Relaxed structures: P6422 TaSi2(10-11) on P4/mmm TaRu(101)

2 cells of TaSi2(10-11) on 5 of TaRu(101), with [1-210] along [10-1]; the film is strained by −1.8% and −4.6% in the plane and +1.4% along its normal. The learned potential PET-MAD placed the film on the substrate, for up to three pairs of terminations. DFT then relaxed up to 6 Å on each side of the interface, with the rest of the substrate held and the rest of the film rigid, and the same atoms of each slab alone.

The interface (30 Ru, 48 Si and 54 Ta atoms), relaxed in r2SCAN+rVV10:
132
Lattice="0 4.5458 0 -15.2092 0 0 0 0 40.32" pbc="T T F"
Ta -12.167 3.039 6.969
Ta -9.125 3.039 6.969
Ta -6.083 3.039 6.969
Ta -3.041 3.039 6.969
Ta 0.001 3.039 6.969
Ru -13.685 0.77 7.18
Ru -10.644 0.77 7.18
Ru -7.602 0.77 7.18
Ru -4.56 0.77 7.18
Ru -1.518 0.77 7.18
Ta -12.167 0.764 9.22
Ta -9.125 0.764 9.22
Ta -6.084 0.764 9.22
Ta -3.042 0.764 9.22
Ta 0 0.764 9.22
Ru -13.69 3.041 9.233
Ru -10.648 3.041 9.233
Ru -7.606 3.041 9.233
Ru -4.564 3.041 9.233
Ru -1.523 3.041 9.233
Ru -13.688 0.712 11.499
Ru -10.646 0.712 11.499
Ru -7.605 0.712 11.499
Ru -4.563 0.712 11.499
Ru -1.521 0.712 11.499
Ta -12.167 2.985 11.499
Ta -9.126 2.985 11.499
Ta -6.084 2.985 11.499
Ta -3.042 2.985 11.499
Ta 0 2.985 11.499
Ru -10.644 2.933 13.611
Ru -13.678 2.951 13.607
Ru -7.604 2.964 13.608
Ru -4.564 2.998 13.602
Ru -1.516 2.986 13.589
Ta -15.176 0.632 13.833
Ta -3.042 0.668 13.844
Ta -12.14 0.608 13.869
Ta -9.136 0.607 13.857
Ta -6.116 0.651 13.872
Ta -15.201 2.474 15.946
Ta -9.107 2.454 15.946
Ta -12.153 2.454 15.975
Ta -6.073 2.532 15.965
Ta -3.034 2.55 15.962
Ru -13.635 0.132 16.142
Ru -4.563 0.226 16.087
Ru -1.485 0.194 16.053
Ru -10.625 0.098 16.192
Ru -7.643 0.128 16.19
Ru -10.6 2.324 18.133
Ta -15.205 0.106 18.23
Ta -2.99 0.314 18.192
Ru -13.658 2.41 18.198
Ru -7.63 2.373 18.239
Ru -4.519 2.53 18.198
Ru -1.458 2.482 18.201
Ta -6.054 0.331 18.256
Ta -12.114 0.038 18.486
Ta -9.124 0.065 18.656
Si -6.437 3.222 20.098
Si -13.957 1.138 20.181
Si -9.159 2.329 20.242
Si -1.708 4.374 20.364
Ta -11.711 2.33 20.512
Ta -4.257 0.007 20.621
Ta -14.672 3.373 20.98
Ta -7.144 1.011 21.112
Ta -2.427 2.178 21.65
Ta -9.961 4.537 21.594
Si -12.478 0.024 21.651
Si -4.956 2.269 21.717
Si -0.22 1.083 22.168
Si -7.811 3.304 22.229
Si -13.22 2.211 22.805
Si -10.706 2.198 22.862
Si -5.641 4.437 22.865
Si -3.12 4.423 22.889
Si -8.572 1.056 23.485
Si -0.972 3.326 23.465
Si -11.39 0.016 23.954
Si -3.802 2.258 23.972
Ta -13.971 4.528 24.027
Ta -6.365 2.216 24.077
Ta -1.645 1.062 24.626
Ta -9.253 3.338 24.632
Ta -12.149 2.233 25.183
Si -14.704 2.281 25.246
Ta -4.542 4.49 25.211
Si -7.101 4.536 25.281
Si -9.933 1.067 25.76
Si -2.328 3.34 25.76
Si -7.782 2.179 26.38
Si -5.277 2.182 26.429
Si -12.882 4.455 26.429
Si -0.177 4.452 26.38
Si -3.117 1.065 27.048
Si -10.722 3.338 27.048
Si -13.552 2.268 27.534
Si -5.948 4.541 27.534
Ta -0.898 2.219 27.604
Ta -8.502 4.491 27.604
Ta -11.406 1.07 28.174
Ta -3.801 3.343 28.174
Ta -6.689 2.215 28.728
Ta -14.293 4.488 28.728
Si -9.245 2.269 28.795
Si -1.641 4.542 28.795
Si -4.493 1.065 29.294
Si -12.097 3.338 29.294
Si -15.017 2.17 29.949
Si -2.33 2.178 29.917
Si -7.412 4.443 29.949
Si -9.934 4.451 29.917
Si -12.862 1.023 30.608
Si -5.258 3.296 30.608
Ta -10.635 2.22 31.055
Si -8.082 2.271 31.076
Ta -3.03 4.493 31.055
Si -0.478 4.544 31.076
Ta -5.922 1.022 31.71
Ta -13.527 3.295 31.71
Ta -1.216 2.262 32.233
Ta -8.82 4.535 32.233
Si -3.793 2.253 32.383
Si -11.397 4.526 32.383
Si -14.225 1.016 32.863
Si -6.62 3.289 32.863
Si -1.774 0.009 33.429
Si -9.379 2.282 33.429
Si -11.845 2.154 33.472
Si -4.241 4.427 33.472

The strained slab of P6422 TaSi2(10-11) alone (48 Si and 24 Ta atoms), relaxed in r2SCAN+rVV10:
72
Lattice="0 4.5458 0 -15.2092 0 0 0 0 26.88" pbc="T T F"
Si -13.93 1.191 6.665
Si -6.325 3.463 6.665
Si -1.572 0.012 7.151
Si -9.177 2.284 7.151
Ta -4.093 0.148 7.297
Ta -11.698 2.421 7.297
Ta -6.999 1.185 7.816
Ta -14.604 3.457 7.816
Si -12.458 0.17 8.29
Si -4.854 2.443 8.289
Ta -9.926 0.052 8.378
Ta -2.322 2.325 8.378
Si -0.076 1.198 8.813
Si -7.681 3.471 8.813
Si -5.521 0.029 9.524
Si -13.126 2.302 9.524
Si -3.029 0.025 9.596
Si -10.634 2.297 9.596
Si -8.481 1.181 10.169
Si -0.876 3.454 10.169
Ta -13.89 0.082 10.734
Si -11.329 0.122 10.654
Ta -6.285 2.354 10.734
Si -3.725 2.395 10.654
Ta -1.564 1.193 11.333
Ta -9.169 3.466 11.333
Ta -4.461 0.08 11.902
Ta -12.066 2.353 11.902
Si -7.017 0.122 11.959
Si -14.621 2.395 11.959
Si -9.848 1.193 12.459
Si -2.244 3.466 12.459
Si -12.797 0.035 13.129
Si -0.092 0.032 13.08
Si -7.697 2.305 13.08
Si -5.193 2.308 13.129
Si -3.032 1.191 13.748
Si -10.637 3.464 13.748
Si -5.863 0.122 14.234
Si -13.467 2.394 14.234
Ta -8.417 0.072 14.303
Ta -0.813 2.345 14.303
Ta -11.321 1.196 14.873
Ta -3.716 3.469 14.873
Ta -14.209 0.068 15.427
Ta -6.604 2.341 15.427
Si -1.556 0.122 15.495
Si -9.161 2.395 15.495
Si -4.408 1.191 15.994
Si -12.012 3.464 15.994
Si -9.85 0.032 16.616
Si -7.327 0.023 16.649
Si -14.932 2.296 16.649
Si -2.245 2.304 16.616
Si -12.777 1.149 17.308
Si -5.173 3.422 17.308
Ta -2.945 0.073 17.754
Si -0.393 0.124 17.775
Ta -10.55 2.346 17.754
Si -7.997 2.397 17.775
Ta -5.838 1.148 18.41
Ta -13.442 3.421 18.41
Ta -8.735 0.115 18.933
Ta -1.131 2.388 18.933
Si -11.312 0.106 19.082
Si -3.708 2.379 19.082
Si -14.14 1.142 19.562
Si -6.535 3.415 19.562
Si -1.69 0.135 20.129
Si -9.294 2.408 20.129
Si -4.156 0.007 20.172
Si -11.761 2.28 20.172

The interface (30 Ru, 48 Si and 54 Ta atoms), relaxed in r2SCAN+rVV10:
132
Lattice="0 4.5458 0 -15.2092 0 0 0 0 40.32" pbc="T T F"
Ta -12.167 3.039 6.95
Ta -9.125 3.039 6.95
Ta -6.083 3.039 6.95
Ta -3.041 3.039 6.95
Ta 0.001 3.039 6.95
Ru -13.685 0.77 7.161
Ru -10.644 0.77 7.161
Ru -7.602 0.77 7.161
Ru -4.56 0.77 7.161
Ru -1.518 0.77 7.161
Ta -12.167 0.764 9.201
Ta -9.125 0.764 9.201
Ta -6.084 0.764 9.201
Ta -3.042 0.764 9.201
Ta 0 0.764 9.201
Ru -13.69 3.041 9.214
Ru -10.648 3.041 9.214
Ru -7.606 3.041 9.214
Ru -4.564 3.041 9.214
Ru -1.523 3.041 9.214
Ru -13.688 0.712 11.48
Ru -10.646 0.712 11.48
Ru -7.605 0.712 11.48
Ru -4.563 0.712 11.48
Ru -1.521 0.712 11.48
Ta -12.167 2.985 11.48
Ta -9.126 2.985 11.48
Ta -6.084 2.985 11.48
Ta -3.042 2.985 11.48
Ta 0 2.985 11.48
Ru -13.686 2.917 13.589
Ru -1.529 2.887 13.578
Ru -10.647 2.964 13.593
Ru -7.598 2.994 13.59
Ru -4.577 2.965 13.591
Ta -12.195 0.614 13.815
Ta -9.121 0.648 13.839
Ta -3.022 0.574 13.841
Ta -0.018 0.561 13.822
Ta -6.058 0.654 13.865
Ta -15.178 2.389 15.908
Ta -12.165 2.446 15.949
Ta -3.1 2.421 15.872
Ta -9.081 2.582 15.915
Ta -6.063 2.527 16.008
Ru -1.508 0.026 16.097
Ru -13.696 0.066 16.133
Ru -10.668 0.184 16.068
Ru -7.551 0.244 16.122
Ru -4.579 0.168 16.216
Ru -1.542 2.187 17.998
Ru -10.692 2.493 18.119
Ru -7.601 2.516 18.136
Ta -9.113 0.396 18.172
Ru -13.7 2.255 18.163
Ta -12.18 0.159 18.322
Ru -4.608 2.494 18.265
Ta -2.955 4.487 18.364
Ta -15.183 4.372 18.501
Ta -6.039 0.33 18.813
Si -0.454 1.904 20.014
Si -2.956 1.961 19.982
Si -10.499 3.894 20.11
Si -8.02 3.803 20.158
Si -5.802 2.605 20.411
Si -13.564 0.7 20.517
Si -8.653 1.608 20.852
Si -1.162 4.218 20.929
Ta -11.226 1.65 21.07
Ta -3.711 4.115 21.186
Ta -14.147 2.938 21.724
Ta -6.519 0.493 21.787
Ta -1.846 1.81 22.326
Si -11.967 4.028 22.343
Si -4.421 1.833 22.375
Ta -9.391 3.929 22.393
Si -14.848 0.622 22.841
Si -7.197 2.766 22.855
Si -10.142 1.648 23.476
Si -12.659 1.696 23.454
Si -5.064 3.967 23.524
Si -2.562 4.019 23.505
Si -0.394 2.889 24.13
Si -7.982 0.569 24.164
Si -3.228 1.812 24.637
Si -10.853 4.046 24.637
Ta -5.781 1.736 24.736
Ta -13.403 4.03 24.702
Ta -1.08 0.605 25.283
Ta -8.698 2.852 25.281
Ta -11.586 1.745 25.866
Si -14.137 1.792 25.932
Ta -3.982 4.018 25.866
Si -6.532 4.065 25.932
Si -9.368 0.593 26.419
Si -1.763 2.866 26.419
Si -7.216 1.706 27.039
Si -14.821 3.978 27.039
Si -4.712 1.708 27.088
Si -12.317 3.981 27.088
Si -2.551 0.591 27.707
Si -10.156 2.864 27.707
Ta -0.32 1.746 28.228
Si -12.977 1.788 28.184
Ta -7.924 4.019 28.228
Si -5.373 4.061 28.184
Ta -10.818 0.598 28.802
Ta -3.213 2.871 28.802
Ta -6.107 1.74 29.388
Si -8.658 1.794 29.446
Ta -13.711 4.013 29.388
Si -1.053 4.067 29.446
Si -3.91 0.584 29.937
Si -11.514 2.857 29.937
Si -1.755 1.709 30.53
Si -9.36 3.982 30.53
Si -14.452 1.689 30.579
Si -6.847 3.962 30.579
Si -12.287 0.568 31.281
Si -4.683 2.841 31.281
Ta -10.051 1.745 31.732
Ta -2.446 4.018 31.732
Si -7.517 1.792 31.808
Si -15.121 4.064 31.808
Ta -5.356 0.565 32.304
Ta -12.96 2.838 32.304
Ta -0.672 1.77 32.792
Ta -8.277 4.043 32.792
Si -3.189 1.712 32.986
Si -10.794 3.984 32.986
Si -13.657 0.572 33.45
Si -6.053 2.845 33.45

The strained slab of P6422 TaSi2(10-11) alone (48 Si and 24 Ta atoms), relaxed in r2SCAN+rVV10:
72
Lattice="0 4.5458 0 -15.2092 0 0 0 0 26.88" pbc="T T F"
Si -0.622 1.636 6.646
Si -8.227 3.909 6.646
Si -3.007 1.793 6.667
Si -10.612 4.066 6.667
Si -13.371 0.494 7.272
Si -5.766 2.767 7.272
Si -8.656 1.683 7.693
Si -1.051 3.956 7.693
Ta -11.191 1.766 7.912
Ta -3.587 4.039 7.912
Ta -6.5 0.507 8.398
Ta -14.104 2.78 8.398
Si -4.338 1.765 9.042
Si -11.943 4.038 9.042
Ta -1.776 1.687 9.092
Ta -9.381 3.96 9.092
Si -14.769 0.498 9.501
Si -7.164 2.772 9.501
Si -10.102 1.649 10.23
Si -12.619 1.659 10.181
Si -5.015 3.932 10.181
Si -2.498 3.922 10.23
Si -7.941 0.548 10.836
Si -0.336 2.821 10.836
Si -3.198 1.754 11.342
Si -10.802 4.027 11.342
Ta -5.753 1.716 11.432
Ta -13.358 3.989 11.432
Ta -1.036 0.552 12.001
Ta -8.641 2.825 12.001
Ta -11.543 1.707 12.583
Si -14.094 1.754 12.65
Si -6.489 4.027 12.65
Ta -3.938 3.98 12.583
Si -9.325 0.555 13.136
Si -1.72 2.828 13.136
Si -7.173 1.667 13.757
Si -4.669 1.67 13.806
Si -14.778 3.94 13.757
Si -12.274 3.942 13.806
Si -2.508 0.553 14.425
Si -10.113 2.826 14.425
Ta -0.277 1.708 14.946
Si -12.934 1.75 14.902
Ta -7.881 3.981 14.946
Si -5.33 4.023 14.902
Ta -10.775 0.56 15.519
Ta -3.17 2.833 15.519
Ta -6.064 1.701 16.105
Ta -13.668 3.974 16.105
Si -8.614 1.756 16.164
Si -1.01 4.029 16.164
Si -3.867 0.546 16.654
Si -11.471 2.819 16.654
Si -1.712 1.67 17.247
Si -9.317 3.943 17.247
Si -14.409 1.651 17.297
Si -6.804 3.924 17.297
Si -12.244 0.53 17.999
Si -4.64 2.803 17.999
Ta -10.008 1.707 18.449
Ta -2.403 3.979 18.449
Si -7.474 1.753 18.526
Si -15.078 4.026 18.526
Ta -5.312 0.527 19.021
Ta -12.917 2.8 19.021
Ta -0.629 1.732 19.509
Ta -8.233 4.005 19.509
Si -3.146 1.673 19.704
Si -10.751 3.946 19.704
Si -13.614 0.533 20.168
Si -6.01 2.806 20.168

The interface (30 Ru, 48 Si and 54 Ta atoms), relaxed in r2SCAN+rVV10:
132
Lattice="0 4.5458 0 -15.2092 0 0 0 0 40.32" pbc="T T F"
Ta -12.167 3.039 6.838
Ta -9.125 3.039 6.838
Ta -6.083 3.039 6.838
Ta -3.041 3.039 6.838
Ta 0.001 3.039 6.838
Ru -13.685 0.77 7.049
Ru -10.644 0.77 7.049
Ru -7.602 0.77 7.049
Ru -4.56 0.77 7.049
Ru -1.518 0.77 7.049
Ta -12.167 0.764 9.089
Ta -9.125 0.764 9.089
Ta -6.084 0.764 9.089
Ta -3.042 0.764 9.089
Ta 0 0.764 9.089
Ru -13.69 3.041 9.102
Ru -10.648 3.041 9.102
Ru -7.606 3.041 9.102
Ru -4.564 3.041 9.102
Ru -1.523 3.041 9.102
Ru -13.688 0.712 11.368
Ru -10.646 0.712 11.368
Ru -7.605 0.712 11.368
Ru -4.563 0.712 11.368
Ru -1.521 0.712 11.368
Ta -12.167 2.985 11.368
Ta -9.126 2.985 11.368
Ta -6.084 2.985 11.368
Ta -3.042 2.985 11.368
Ta 0 2.985 11.368
Ru -13.68 2.935 13.469
Ru -1.518 2.923 13.468
Ru -10.632 2.957 13.487
Ru -7.614 2.984 13.486
Ru -4.583 2.955 13.476
Ta -12.154 0.622 13.729
Ta -6.089 0.634 13.739
Ta -3.05 0.599 13.695
Ta -0.001 0.607 13.696
Ta -9.12 0.632 13.757
Ta -15.172 2.4 15.83
Ta -12.13 2.445 15.819
Ta -3.067 2.436 15.774
Ta -6.133 2.513 15.799
Ru -1.511 0.079 15.936
Ta -9.095 2.49 15.885
Ru -13.718 0.094 15.96
Ru -10.579 0.142 16.025
Ru -4.593 0.175 16.002
Ru -7.601 0.173 16.16
Ta -12.221 0.156 18.005
Ru -1.549 2.229 17.976
Ru -10.626 2.358 18.048
Ru -4.65 2.567 17.998
Ta -2.983 0.018 18.156
Ru -13.74 2.26 18.214
Ru -7.644 2.424 18.185
Ta -0.051 4.513 18.189
Ta -5.978 0.331 18.402
Ta -9.041 0.135 18.518
Si -3.297 1.921 19.741
Si -10.99 3.794 19.9
Si -6.125 2.781 20.074
Si -13.784 0.561 20.227
Si -1.567 3.627 20.211
Si -8.979 2.155 20.327
Ta -11.569 1.584 20.748
Ta -4.017 4.136 20.844
Ta -6.922 0.603 21.245
Ta -14.595 2.843 21.25
Ta -2.192 1.732 21.995
Si -4.793 1.861 21.993
Si -12.384 3.958 21.988
Ta -9.748 4.067 21.972
Si -7.562 2.864 22.371
Si -15.178 0.572 22.457
Si -13.029 1.693 23.06
Si -10.482 1.741 23.094
Si -5.444 4.037 23.091
Si -2.896 3.972 23.126
Si -8.326 0.63 23.723
Si -0.736 2.878 23.742
Si -11.179 4.096 24.235
Ta -6.153 1.795 24.309
Si -3.591 1.814 24.25
Ta -13.741 4.029 24.321
Ta -1.43 0.611 24.879
Ta -9.029 2.892 24.871
Si -14.487 1.813 25.524
Ta -11.936 1.767 25.457
Ta -4.332 4.04 25.457
Si -6.882 4.086 25.524
Si -9.718 0.614 26.01
Si -2.113 2.887 26.01
Si -7.566 1.727 26.63
Si -15.171 4 26.63
Si -5.062 1.729 26.679
Si -12.667 4.002 26.679
Si -2.901 0.613 27.299
Si -10.506 2.886 27.299
Si -13.337 1.816 27.785
Si -5.732 4.089 27.785
Ta -0.682 1.766 27.854
Ta -8.287 4.039 27.854
Ta -11.179 0.616 28.409
Ta -3.574 2.889 28.409
Si -9.039 1.816 29.011
Ta -6.454 1.77 28.985
Ta -14.058 4.042 28.985
Si -1.435 4.089 29.011
Si -4.252 0.602 29.553
Si -11.856 2.875 29.553
Si -14.784 1.722 30.188
Si -2.109 1.72 30.151
Si -9.713 3.993 30.151
Si -7.179 3.995 30.188
Si -12.617 0.607 30.854
Si -5.012 2.879 30.854
Si -7.871 1.816 31.167
Si -0.267 4.089 31.167
Ta -10.391 1.753 31.353
Ta -2.786 4.026 31.353
Ta -5.734 0.604 31.94
Ta -13.339 2.877 31.94
Ta -0.99 1.78 32.442
Ta -8.594 4.053 32.442
Si -3.525 1.722 32.579
Si -11.13 3.995 32.579
Si -13.71 0.644 33.133
Si -6.105 2.917 33.133
Si -8.177 1.751 33.537
Si -0.572 4.024 33.537

The strained slab of P6422 TaSi2(10-11) alone (48 Si and 24 Ta atoms), relaxed in r2SCAN+rVV10:
72
Lattice="0 4.5458 0 -15.2092 0 0 0 0 26.88" pbc="T T F"
Si -11.847 3.965 6.45
Si -4.274 1.686 6.453
Si -13.953 0.548 6.946
Si -6.366 2.825 6.94
Si -8.999 1.602 7.488
Si -1.397 3.872 7.488
Ta -11.528 1.741 7.611
Ta -3.926 4.011 7.613
Ta -6.784 0.52 8.101
Ta -14.39 2.791 8.1
Ta -2.151 1.626 8.689
Ta -9.757 3.901 8.688
Si -4.692 1.773 8.835
Si -12.299 4.046 8.831
Si -15.135 0.523 9.19
Si -7.531 2.798 9.192
Si -12.958 1.639 9.869
Si -10.441 1.619 9.919
Si -5.354 3.913 9.869
Si -2.836 3.89 9.919
Si -8.299 0.505 10.495
Si -0.695 2.777 10.495
Si -3.523 1.712 11.043
Si -11.128 3.986 11.042
Ta -6.106 1.688 11.09
Ta -13.711 3.961 11.09
Ta -1.374 0.517 11.66
Ta -8.979 2.791 11.659
Ta -11.883 1.672 12.242
Ta -4.278 3.945 12.242
Si -14.434 1.718 12.309
Si -6.829 3.991 12.309
Si -9.665 0.519 12.795
Si -2.06 2.792 12.795
Si -7.513 1.632 13.415
Si -15.118 3.905 13.415
Si -5.009 1.634 13.464
Si -12.614 3.907 13.464
Si -2.848 0.518 14.083
Si -10.453 2.791 14.083
Si -13.284 1.721 14.57
Ta -0.629 1.671 14.639
Ta -8.234 3.944 14.639
Si -5.679 3.994 14.57
Ta -11.126 0.521 15.194
Ta -3.521 2.794 15.194
Si -8.986 1.722 15.796
Ta -6.401 1.675 15.77
Ta -14.005 3.947 15.77
Si -1.381 3.994 15.796
Si -4.199 0.507 16.338
Si -11.803 2.78 16.338
Si -2.056 1.625 16.936
Si -9.66 3.898 16.936
Si -14.73 1.628 16.973
Si -7.126 3.901 16.973
Si -12.564 0.512 17.639
Si -4.959 2.784 17.639
Si -7.818 1.721 17.951
Si -0.214 3.994 17.951
Ta -10.338 1.658 18.138
Ta -2.733 3.931 18.138
Ta -5.681 0.509 18.725
Ta -13.286 2.782 18.725
Ta -0.937 1.685 19.227
Ta -8.541 3.958 19.227
Si -3.472 1.627 19.364
Si -11.076 3.9 19.364
Si -13.656 0.549 19.918
Si -6.052 2.822 19.918
Si -8.124 1.656 20.322
Si -0.519 3.929 20.322
